Relaxed crystal structures

Y2CAs (I-42d), relaxed in r2SCAN:
{"group": "I-42d", "cell": {"a": 8.236, "c": 9.177}, "sites": [["Y", "16e", 0.0618, 0.7913, 0.3014], ["As", "8d", 0.6154, 0.25, 0.125], ["C", "8c", 0, 0, 0.0769]]}

Zr2CAs (R-3m), relaxed in r2SCAN:
{"group": "R-3m", "cell": {"a": 3.509, "c": 18.51}, "sites": [["Zr", "6c", 0, 0, 0.2656], ["As", "3b", 0, 0, 0.5], ["C", "3a", 0, 0, 0]]}

Sc2CAs (P63/mmc), relaxed in r2SCAN:
{"group": "P6_3/mmc", "cell": {"a": 3.385, "c": 13.127}, "sites": [["Sc", "4f", "1/3", "2/3", 0.0935], ["As", "2d", "1/3", "2/3", 0.75], ["C", "2a", 0, 0, 0]]}

Zr2PtC (P63/mmc), relaxed in r2SCAN:
{"group": "P6_3/mmc", "cell": {"a": 3.354, "c": 13.418}, "sites": [["Zr", "4f", "1/3", "2/3", 0.0979], ["Pt", "2d", "1/3", "2/3", 0.75], ["C", "2a", 0, 0, 0]]}

Zr2CAs (P63/mmc), relaxed in r2SCAN:
{"group": "P6_3/mmc", "cell": {"a": 3.501, "c": 24.84}, "sites": [["Zr", "4f", "1/3", "2/3", 0.0737], ["Zr", "4e", 0, 0, 0.1749], ["C", "4f", "1/3", "2/3", 0.6245], ["As", "2a", 0, 0, 0], ["As", "2c", "1/3", "2/3", 0.25]]}

Zr2CAs (R-3m), relaxed in r2SCAN:
{"group": "R-3m", "cell": {"a": 3.501, "c": 37.393}, "sites": [["Zr", "3a", 0, 0, 0], ["Zr", "6c", 0, 0, 0.4011], ["Zr", "3b", 0, 0, 0.5], ["C", "6c", 0, 0, 0.2963], ["As", "6c", 0, 0, 0.119]]}
